Relaxed structures: amorphous Sc1O0.91N0.39 on 4H-SiC

The learned potential PET-MAD made the insulator by melting and quenching. DFT then relaxed each cell, the stacks only partly.

A periodic stack with two interfaces, and hydrogen caps where the channel is cut (C120H24N21O48Sc45Si120), relaxed in r2SCAN:
378
Lattice="9.2284 5.328 0 -9.2284 5.328 0 0 0 46.3119" pbc="T T T"
Si 1.543 2.691 -0.004
Si 6.189 5.316 0.041
Si 1.535 7.982 0.025
Si -6.137 5.358 0.072
C 0.018 1.779 0.617
C 3.077 1.802 0.627
C -7.669 4.438 0.623
C -4.601 4.446 0.621
C -1.552 4.435 0.599
C 1.529 4.459 0.612
C 4.619 4.452 0.597
C -3.083 7.112 0.593
C -0.008 7.11 0.608
C 3.071 7.104 0.634
C 6.149 7.102 0.619
C -1.512 9.773 0.643
Si -3.077 1.777 2.511
Si 0.002 1.778 2.507
Si 3.075 1.783 2.521
Si -4.608 4.437 2.516
Si -1.54 4.438 2.5
Si 1.535 4.446 2.499
Si 4.613 4.441 2.503
Si -3.078 7.104 2.5
Si 0 7.102 2.503
Si 3.076 7.1 2.514
Si -1.533 9.767 2.519
Si 1.54 9.765 2.52
C -1.538 0.888 3.142
C 1.538 0.888 3.142
C -6.152 3.552 3.142
C -3.076 3.552 3.142
C 0 3.552 3.142
C 3.076 3.552 3.142
C 6.152 3.552 3.142
C -4.614 6.216 3.142
C -1.538 6.216 3.142
C 1.538 6.216 3.142
C 4.614 6.216 3.142
C 0 8.88 3.142
Si -1.538 0.888 5.036
Si 1.538 0.888 5.036
Si -6.152 3.552 5.036
Si -3.076 3.552 5.036
Si 0 3.552 5.036
Si 3.076 3.552 5.036
Si 6.152 3.552 5.036
Si -4.614 6.216 5.036
Si -1.538 6.216 5.036
Si 1.538 6.216 5.036
Si 4.614 6.216 5.036
Si 0 8.88 5.036
C -3.076 1.776 5.666
C 0 1.776 5.666
C 3.076 1.776 5.666
C -7.69 4.44 5.666
C -4.614 4.44 5.666
C -1.538 4.44 5.666
C 1.538 4.44 5.666
C 4.614 4.44 5.666
C 7.69 4.44 5.666
C -3.076 7.104 5.666
C 0 7.104 5.666
C 3.076 7.104 5.666
Si -3.076 1.776 7.554
Si 0 1.776 7.554
Si 3.076 1.776 7.554
Si -7.69 4.44 7.554
Si -4.614 4.44 7.554
Si -1.538 4.44 7.554
Si 1.538 4.44 7.554
Si 4.614 4.44 7.554
Si 7.69 4.44 7.554
Si -3.076 7.104 7.554
Si 0 7.104 7.554
Si 3.076 7.104 7.554
C 0 0 8.178
C -4.614 2.664 8.178
C -1.538 2.664 8.178
C 1.538 2.664 8.178
C 4.614 2.664 8.178
C -6.152 5.328 8.178
C -3.076 5.328 8.178
C 0 5.328 8.178
C 3.076 5.328 8.178
C 6.152 5.328 8.178
C -1.538 7.992 8.178
C 1.538 7.992 8.178
Si 0 0 10.071
Si -4.614 2.664 10.071
Si -1.538 2.664 10.071
Si 1.538 2.664 10.071
Si 4.614 2.664 10.071
Si -6.152 5.328 10.071
Si -3.076 5.328 10.071
Si 0 5.328 10.071
Si 3.076 5.328 10.071
Si 6.152 5.328 10.071
Si -1.538 7.992 10.071
Si 1.538 7.992 10.071
C -3.076 1.776 10.702
C 0 1.776 10.702
C 3.076 1.776 10.702
C -7.69 4.44 10.702
C -4.614 4.44 10.702
C -1.538 4.44 10.702
C 1.538 4.44 10.702
C 4.614 4.44 10.702
C 7.69 4.44 10.702
C -3.076 7.104 10.702
C 0 7.104 10.702
C 3.076 7.104 10.702
H -3.076 1.776 11.772
H 0 1.776 11.772
H 3.076 1.776 11.772
H -7.69 4.44 11.772
H -4.614 4.44 11.772
H -1.538 4.44 11.772
H 1.538 4.44 11.772
H 4.614 4.44 11.772
H 7.69 4.44 11.772
H -3.076 7.104 11.772
H 0 7.104 11.772
H 3.076 7.104 11.772
H -3.076 1.776 15.632
H 0 1.776 15.632
H 3.076 1.776 15.632
H -7.69 4.44 15.632
H -4.614 4.44 15.632
H -1.538 4.44 15.632
H 1.538 4.44 15.632
H 4.614 4.44 15.632
H 7.69 4.44 15.632
H -3.076 7.104 15.632
H 0 7.104 15.632
H 3.076 7.104 15.632
C -3.076 1.776 16.702
C 0 1.776 16.702
C 3.076 1.776 16.702
C -7.69 4.44 16.702
C -4.614 4.44 16.702
C -1.538 4.44 16.702
C 1.538 4.44 16.702
C 4.614 4.44 16.702
C 7.69 4.44 16.702
C -3.076 7.104 16.702
C 0 7.104 16.702
C 3.076 7.104 16.702
Si 0 0 17.333
Si -4.614 2.664 17.333
Si -1.538 2.664 17.333
Si 1.538 2.664 17.333
Si 4.614 2.664 17.333
Si -6.152 5.328 17.333
Si -3.076 5.328 17.333
Si 0 5.328 17.333
Si 3.076 5.328 17.333
Si 6.152 5.328 17.333
Si -1.538 7.992 17.333
Si 1.538 7.992 17.333
C 0 0 19.227
C -4.614 2.664 19.227
C -1.538 2.664 19.227
C 1.538 2.664 19.227
C 4.614 2.664 19.227
C -6.152 5.328 19.227
C -3.076 5.328 19.227
C 0 5.328 19.227
C 3.076 5.328 19.227
C 6.152 5.328 19.227
C -1.538 7.992 19.227
C 1.538 7.992 19.227
Si -3.076 1.776 19.85
Si 0 1.776 19.85
Si 3.076 1.776 19.85
Si -7.69 4.44 19.85
Si -4.614 4.44 19.85
Si -1.538 4.44 19.85
Si 1.538 4.44 19.85
Si 4.614 4.44 19.85
Si 7.69 4.44 19.85
Si -3.076 7.104 19.85
Si 0 7.104 19.85
Si 3.076 7.104 19.85
C -3.076 1.776 21.738
C 0 1.776 21.738
C 3.076 1.776 21.738
C -7.69 4.44 21.738
C -4.614 4.44 21.738
C -1.538 4.44 21.738
C 1.538 4.44 21.738
C 4.614 4.44 21.738
C 7.69 4.44 21.738
C -3.076 7.104 21.738
C 0 7.104 21.738
C 3.076 7.104 21.738
Si -1.538 0.888 22.369
Si 1.538 0.888 22.369
Si -6.152 3.552 22.369
Si -3.076 3.552 22.369
Si 0 3.552 22.369
Si 3.076 3.552 22.369
Si 6.152 3.552 22.369
Si -4.614 6.216 22.369
Si -1.538 6.216 22.369
Si 1.538 6.216 22.369
Si 4.614 6.216 22.369
Si 0 8.88 22.369
C -1.538 0.888 24.262
C 1.538 0.888 24.262
C -6.152 3.552 24.262
C -3.076 3.552 24.262
C 0 3.552 24.262
C 3.076 3.552 24.262
C 6.152 3.552 24.262
C -4.614 6.216 24.262
C -1.538 6.216 24.262
C 1.538 6.216 24.262
C 4.614 6.216 24.262
C 0 8.88 24.262
Si -3.064 1.77 24.878
Si 0.001 1.766 24.892
Si -4.612 4.448 24.871
Si -1.531 4.437 24.908
Si 1.536 4.446 24.921
Si 4.609 4.441 24.913
Si 7.683 4.44 24.913
Si -6.15 7.097 24.888
Si -3.076 7.102 24.89
Si -0.007 7.096 24.91
Si 3.074 7.096 24.877
Si 1.535 9.767 24.882
C 0.012 1.74 26.788
C -3.047 1.773 26.754
C -1.526 4.422 26.819
C 1.529 4.446 26.838
C 4.594 4.442 26.805
C 7.662 4.436 26.82
C -4.606 4.455 26.759
C -6.15 7.075 26.774
C -3.077 7.088 26.777
C -0.018 7.088 26.812
C 3.077 7.103 26.758
C 1.534 9.75 26.759
Si 1.55 2.644 27.345
Si -4.59 2.664 27.26
Si -1.505 2.636 27.412
Si -6.168 5.293 27.399
Si -3.055 5.319 27.379
Si -4.619 7.98 27.422
Si -1.561 7.981 27.418
Si 1.53 7.98 27.353
Si 3.07 5.352 27.482
Si 6.107 5.351 27.471
Si 0.002 10.6 27.451
Si -0.017 5.324 27.564
O -4.497 2.7 28.892
O 1.609 2.584 29.01
O 1.518 7.964 28.999
O -1.313 2.606 29.076
O -6.173 5.103 29.051
O -3.037 5.311 29.072
N -4.659 7.936 29.128
O -1.719 8 29.075
N 3.044 5.477 29.247
N 6.007 5.512 29.19
N 0.035 10.487 29.177
N -0.067 5.343 29.297
Sc 3.079 3.521 30.018
Sc -4.568 4.328 30.098
Sc 7.448 4.501 30.06
Sc 4.58 6.55 30.135
Sc 0.28 1.626 30.157
Sc -3.256 7.118 30.202
Sc 1.307 6.411 30.27
Sc 1.581 9.525 30.319
Sc -1.306 4.082 30.405
O 3.392 8.393 31.158
O -3.055 3.601 31.338
O -4.444 5.825 31.545
O -7.697 5.943 31.483
O -2.656 8.528 31.63
N 0.074 3.115 31.774
O 8.1 5.445 31.837
O 0.715 8.191 31.758
O 3.404 3.152 31.989
O 2.161 5.801 32.114
Sc -6.104 6.363 32.602
Sc -0.871 8.986 32.78
Sc 1.592 3.953 32.859
Sc 2.657 7.644 32.913
Sc -3.998 4.158 32.993
Sc -0.042 1.334 33.094
Sc 5.13 3.448 33.178
O -6.068 4.518 33.637
O 4.694 7.587 33.553
O 1.806 2.045 33.944
O -4.639 7.092 34.078
O -2.581 5.024 34.165
O 0.245 10.123 34.203
O -1.57 1.912 34.379
O 4.204 4.845 34.423
N -2.249 8.719 34.418
Sc 5.723 6.269 34.563
O 0.727 4.529 34.695
Sc -1.228 3.852 34.979
O 2.085 7.449 34.996
Sc -2.839 6.87 35.185
Sc 1.953 9.51 35.299
Sc 3.159 2.098 35.509
Sc 2.187 5.472 35.642
Sc -1.145 9.961 35.694
N 6.328 5.667 36.493
O -1.392 6.387 36.526
N -6.423 5.739 36.667
O -4.15 7.551 36.666
O -2.18 3.678 36.761
O 2.922 3.733 36.789
N 0.354 9.293 36.963
O 0.021 1.882 37.171
Sc 5.075 4.157 37.281
O 1.278 5.642 37.438
Sc -2.004 1.861 37.542
Sc 0.109 7.276 37.484
Sc -8.059 5.718 37.843
Sc 1.13 3.429 38.018
Sc -1.88 5.176 38.115
Sc -5.211 6.718 38.239
N 2.079 1.91 39.104
N -3.566 5.836 39.141
O -0.866 6.734 39.193
O -0.574 3.87 39.254
N 5.534 3.853 39.252
O -2.676 1.557 39.392
Sc -2.609 7.585 40.048
Sc 5.429 5.491 40.563
Sc -1.606 2.404 40.873
Sc -0.036 5.365 40.854
Sc -3.552 5.034 41.026
Sc 1.665 2.292 41.128
O -1.776 4.234 41.859
N -3.161 6.759 41.888
O -0.11 1.647 41.973
N 1.353 4.206 42.004
O 4.262 4.915 42.03
N 0.035 6.884 42.082
N 6.28 6.872 42.181
O 3.129 1.873 42.283
O -4.844 4.413 42.394
Sc 3.111 3.684 43.32
Sc -4.668 6.398 43.403
Sc -1.552 6.617 43.365
Sc -3.08 3.438 43.515
Sc 1.358 6.239 43.502
Sc 0.067 3.492 43.552
Sc 4.817 6.077 43.602
Sc 7.911 6.064 43.556
Sc -6.237 3.753 43.724
N -0.121 5.33 44.527
N 3.076 5.365 44.53
N 4.534 8.011 44.549
N -1.53 2.562 44.553
O 4.506 2.674 44.629
O -3.102 5.347 44.587
O 1.574 2.797 44.65
O -9.167 5.314 44.682
O 6.29 5.329 44.688
O -6.052 5.384 44.717
O -1.585 8.034 44.668
O 1.598 7.965 44.661
Si -1.53 2.644 46.29
Si 4.61 2.686 46.294
Si -9.197 5.324 46.307
Si -3.072 5.337 46.292
Si -0.025 5.333 46.259
Si 3.064 5.343 46.255
Si -1.538 8.017 46.284
Si 4.597 7.984 46.301

A periodic stack with two interfaces, and hydrogen caps where the channel is cut (C120H24N21O48Sc45Si120), relaxed in r2SCAN:
378
Lattice="9.2284 5.328 0 -9.2284 5.328 0 0 0 46.5271" pbc="T T T"
Si -1.5 2.653 0.003
Si -6.133 5.34 -0.001
Si -3.096 5.326 0.004
Si 3.072 5.336 0.043
Si 6.163 5.318 0.349
C -3.079 1.784 0.583
C 0.022 1.774 0.602
C 3.081 1.786 0.631
C -4.607 4.426 0.627
C -1.55 4.426 0.616
C 4.616 4.425 0.619
C -3.088 7.107 0.597
C -0.005 7.093 0.619
C 3.093 7.11 0.608
C 1.538 9.744 0.582
C -1.52 9.757 0.6
C 1.554 4.443 0.65
Si -3.079 1.786 2.534
Si 0.013 1.776 2.489
Si -4.616 4.436 2.501
Si -1.536 4.438 2.503
Si 1.536 4.44 2.511
Si 4.609 4.429 2.549
Si -6.15 7.103 2.499
Si -3.082 7.099 2.49
Si -0.001 7.099 2.497
Si 3.075 7.113 2.499
Si -1.527 9.762 2.532
Si 1.539 9.764 2.483
C -1.538 0.888 3.142
C 1.538 0.888 3.142
C -6.152 3.552 3.142
C -3.076 3.552 3.142
C 0 3.552 3.142
C 3.076 3.552 3.142
C 6.152 3.552 3.142
C -4.614 6.216 3.142
C -1.538 6.216 3.142
C 1.538 6.216 3.142
C 4.614 6.216 3.142
C 0 8.88 3.142
Si -1.538 0.888 5.036
Si 1.538 0.888 5.036
Si -6.152 3.552 5.036
Si -3.076 3.552 5.036
Si 0 3.552 5.036
Si 3.076 3.552 5.036
Si 6.152 3.552 5.036
Si -4.614 6.216 5.036
Si -1.538 6.216 5.036
Si 1.538 6.216 5.036
Si 4.614 6.216 5.036
Si 0 8.88 5.036
C -3.076 1.776 5.666
C 0 1.776 5.666
C 3.076 1.776 5.666
C -7.69 4.44 5.666
C -4.614 4.44 5.666
C -1.538 4.44 5.666
C 1.538 4.44 5.666
C 4.614 4.44 5.666
C 7.69 4.44 5.666
C -3.076 7.104 5.666
C 0 7.104 5.666
C 3.076 7.104 5.666
Si -3.076 1.776 7.554
Si 0 1.776 7.554
Si 3.076 1.776 7.554
Si -7.69 4.44 7.554
Si -4.614 4.44 7.554
Si -1.538 4.44 7.554
Si 1.538 4.44 7.554
Si 4.614 4.44 7.554
Si 7.69 4.44 7.554
Si -3.076 7.104 7.554
Si 0 7.104 7.554
Si 3.076 7.104 7.554
C 0 0 8.178
C -4.614 2.664 8.178
C -1.538 2.664 8.178
C 1.538 2.664 8.178
C 4.614 2.664 8.178
C -6.152 5.328 8.178
C -3.076 5.328 8.178
C 0 5.328 8.178
C 3.076 5.328 8.178
C 6.152 5.328 8.178
C -1.538 7.992 8.178
C 1.538 7.992 8.178
Si 0 0 10.071
Si -4.614 2.664 10.071
Si -1.538 2.664 10.071
Si 1.538 2.664 10.071
Si 4.614 2.664 10.071
Si -6.152 5.328 10.071
Si -3.076 5.328 10.071
Si 0 5.328 10.071
Si 3.076 5.328 10.071
Si 6.152 5.328 10.071
Si -1.538 7.992 10.071
Si 1.538 7.992 10.071
C -3.076 1.776 10.702
C 0 1.776 10.702
C 3.076 1.776 10.702
C -7.69 4.44 10.702
C -4.614 4.44 10.702
C -1.538 4.44 10.702
C 1.538 4.44 10.702
C 4.614 4.44 10.702
C 7.69 4.44 10.702
C -3.076 7.104 10.702
C 0 7.104 10.702
C 3.076 7.104 10.702
H -3.076 1.776 11.772
H 0 1.776 11.772
H 3.076 1.776 11.772
H -7.69 4.44 11.772
H -4.614 4.44 11.772
H -1.538 4.44 11.772
H 1.538 4.44 11.772
H 4.614 4.44 11.772
H 7.69 4.44 11.772
H -3.076 7.104 11.772
H 0 7.104 11.772
H 3.076 7.104 11.772
H -3.076 1.776 15.632
H 0 1.776 15.632
H 3.076 1.776 15.632
H -7.69 4.44 15.632
H -4.614 4.44 15.632
H -1.538 4.44 15.632
H 1.538 4.44 15.632
H 4.614 4.44 15.632
H 7.69 4.44 15.632
H -3.076 7.104 15.632
H 0 7.104 15.632
H 3.076 7.104 15.632
C -3.076 1.776 16.702
C 0 1.776 16.702
C 3.076 1.776 16.702
C -7.69 4.44 16.702
C -4.614 4.44 16.702
C -1.538 4.44 16.702
C 1.538 4.44 16.702
C 4.614 4.44 16.702
C 7.69 4.44 16.702
C -3.076 7.104 16.702
C 0 7.104 16.702
C 3.076 7.104 16.702
Si 0 0 17.333
Si -4.614 2.664 17.333
Si -1.538 2.664 17.333
Si 1.538 2.664 17.333
Si 4.614 2.664 17.333
Si -6.152 5.328 17.333
Si -3.076 5.328 17.333
Si 0 5.328 17.333
Si 3.076 5.328 17.333
Si 6.152 5.328 17.333
Si -1.538 7.992 17.333
Si 1.538 7.992 17.333
C 0 0 19.227
C -4.614 2.664 19.227
C -1.538 2.664 19.227
C 1.538 2.664 19.227
C 4.614 2.664 19.227
C -6.152 5.328 19.227
C -3.076 5.328 19.227
C 0 5.328 19.227
C 3.076 5.328 19.227
C 6.152 5.328 19.227
C -1.538 7.992 19.227
C 1.538 7.992 19.227
Si -3.076 1.776 19.85
Si 0 1.776 19.85
Si 3.076 1.776 19.85
Si -7.69 4.44 19.85
Si -4.614 4.44 19.85
Si -1.538 4.44 19.85
Si 1.538 4.44 19.85
Si 4.614 4.44 19.85
Si 7.69 4.44 19.85
Si -3.076 7.104 19.85
Si 0 7.104 19.85
Si 3.076 7.104 19.85
C -3.076 1.776 21.738
C 0 1.776 21.738
C 3.076 1.776 21.738
C -7.69 4.44 21.738
C -4.614 4.44 21.738
C -1.538 4.44 21.738
C 1.538 4.44 21.738
C 4.614 4.44 21.738
C 7.69 4.44 21.738
C -3.076 7.104 21.738
C 0 7.104 21.738
C 3.076 7.104 21.738
Si -1.538 0.888 22.369
Si 1.538 0.888 22.369
Si -6.152 3.552 22.369
Si -3.076 3.552 22.369
Si 0 3.552 22.369
Si 3.076 3.552 22.369
Si 6.152 3.552 22.369
Si -4.614 6.216 22.369
Si -1.538 6.216 22.369
Si 1.538 6.216 22.369
Si 4.614 6.216 22.369
Si 0 8.88 22.369
C -1.538 0.888 24.262
C 1.538 0.888 24.262
C -6.152 3.552 24.262
C -3.076 3.552 24.262
C 0 3.552 24.262
C 3.076 3.552 24.262
C 6.152 3.552 24.262
C -4.614 6.216 24.262
C -1.538 6.216 24.262
C 1.538 6.216 24.262
C 4.614 6.216 24.262
C 0 8.88 24.262
Si 6.148 7.101 24.847
Si 0.003 1.77 24.888
Si 3.07 1.779 24.903
Si -7.686 4.437 24.895
Si -4.611 4.441 24.91
Si -1.542 4.445 24.889
Si 1.534 4.443 24.902
Si 4.609 4.438 24.882
Si -3.071 7.106 24.919
Si 0 7.105 24.909
Si 3.078 7.102 24.892
Si -1.532 9.765 24.895
C 6.137 7.094 26.698
C -0.007 1.763 26.775
C 3.054 1.787 26.808
C -4.605 4.442 26.836
C -1.552 4.442 26.78
C 4.599 4.439 26.767
C 1.518 4.46 26.804
C -3.066 7.118 26.837
C 0.006 7.113 26.817
C 3.088 7.099 26.782
C -1.527 9.773 26.786
C 1.553 9.758 26.784
Si -1.574 2.637 27.291
Si 6.147 5.336 27.315
Si 1.493 2.69 27.447
Si 4.595 2.676 27.407
Si -6.155 5.331 27.414
Si -0.03 5.342 27.425
Si 3.069 5.327 27.415
Si 1.565 7.983 27.417
Si 4.639 7.967 27.396
Si 0.018 10.64 27.422
Si -3.066 5.338 27.469
Si -1.504 8.023 27.501
O -1.703 2.581 28.926
O 6.122 5.358 28.957
O 4.747 7.815 29.033
O 4.577 2.728 29.07
O -9.057 5.247 29.062
O -0.218 5.316 29.086
O 3.058 5.343 29.068
O -6.149 5.418 29.078
O -3.046 5.417 29.141
O 1.672 7.954 29.064
N 1.339 2.775 29.174
N -1.413 8.113 29.246
Sc -0.324 3.508 30.034
Sc 6.13 3.643 30.094
Sc 1.579 0.944 30.179
Sc 3.268 7.129 30.243
Sc -4.592 6.12 30.32
Sc 6.365 6.894 30.268
Sc -1.498 6.45 30.4
Sc 0.428 8.805 30.516
Sc 2.566 3.91 30.556
O 3.059 2.047 31.288
N -3.243 7.292 31.389
O -1.312 2.287 31.539
O 0.747 4.141 31.611
O 6.537 5.023 31.581
O 4.951 7.378 31.614
O 2.203 8.208 31.597
O 3.027 5.587 31.675
N -8.447 5.186 31.753
N -0.422 7.291 32.047
O -4.911 5.026 32.069
Sc 8.257 5.772 32.577
Sc 1.532 6.803 32.753
Sc -6.789 4.634 32.969
Sc 4.732 5.636 32.983
Sc -4.97 7.082 33.036
Sc -2.246 8.003 32.992
Sc -3.673 3.372 33.094
Sc -0.367 3.41 33.144
O -1.996 4.353 33.645
O 4.76 3.719 33.708
O 6.128 6.727 33.984
O -1.389 9.578 34.041
O -0.3 1.601 34.178
O 1.542 8.536 34.185
O 3.162 6.292 34.271
N -6.318 6.28 34.378
O -4.935 3.761 34.528
N -3.352 6.784 34.55
O 0.777 4.093 34.658
Sc 1.437 2.078 35.244
Sc -1.885 5.626 35.315
Sc 7.343 5.724 35.349
Sc -0.14 8.492 35.372
Sc 2.929 8 35.547
Sc 2.163 5.132 35.56
Sc 5.006 3.088 35.777
Sc -4.863 5.457 35.756
O 3.032 3.49 36.258
N 1.471 6.837 36.406
O 6.079 4.614 36.528
N -0.381 10.108 36.492
O -2.939 4.867 36.725
N -1.341 7.358 36.83
O 1.191 1.642 37.125
O -6.15 4.234 37.066
N -4.697 6.82 37.533
Sc -8.015 4.988 37.756
Sc -1.712 9.186 37.843
Sc 2.682 2.531 38.105
Sc 0.373 6.975 38.097
Sc -2.654 6.294 38.217
Sc -5.193 5.165 38.793
N 0.22 8.861 38.996
O -6.922 5.969 39.346
O 2.239 3.901 39.386
O -0.816 6.14 39.503
O -2.576 8.364 39.617
N -3.583 5.537 39.958
Sc -0.778 8.068 40.618
Sc -3.809 7.343 40.922
Sc -1.692 5.005 41.098
Sc -7.829 5.599 41.195
Sc 1.911 3.986 41.293
O -2.127 6.901 41.95
O 1.186 2.135 42.074
O 4.008 2.856 42.126
O -0.009 9.407 42.056
N 0.139 4.944 42.166
N -6.354 5.054 42.326
O 2.963 5.344 42.359
O -2.748 3.746 42.49
O 6.118 5.353 43.397
Sc 4.33 4.417 43.511
Sc 2.853 1.727 43.585
Sc -2.99 2.07 43.633
Sc -4.596 4.512 43.618
Sc -1.371 9.613 43.639
Sc 0.031 3.326 43.67
Sc 1.615 5.989 43.728
Sc -1.571 6.175 43.857
Sc 1.613 9.623 43.913
N -4.519 2.737 44.679
N -0.015 10.576 44.724
N 1.584 2.766 44.76
O 4.466 2.774 44.822
N 0.002 5.228 44.815
N -6.082 5.347 44.837
O 1.585 7.798 44.829
N -1.566 7.956 44.753
O -1.507 2.575 44.874
O 3.144 5.343 44.936
O -3.125 5.38 44.87
Si 0.021 0.013 46.422
Si -4.631 2.685 46.396
Si -1.539 7.964 46.448
Si 1.566 2.687 46.455
Si 0.01 5.303 46.515
Si 1.534 7.942 46.508
Si -4.633 7.97 46.457
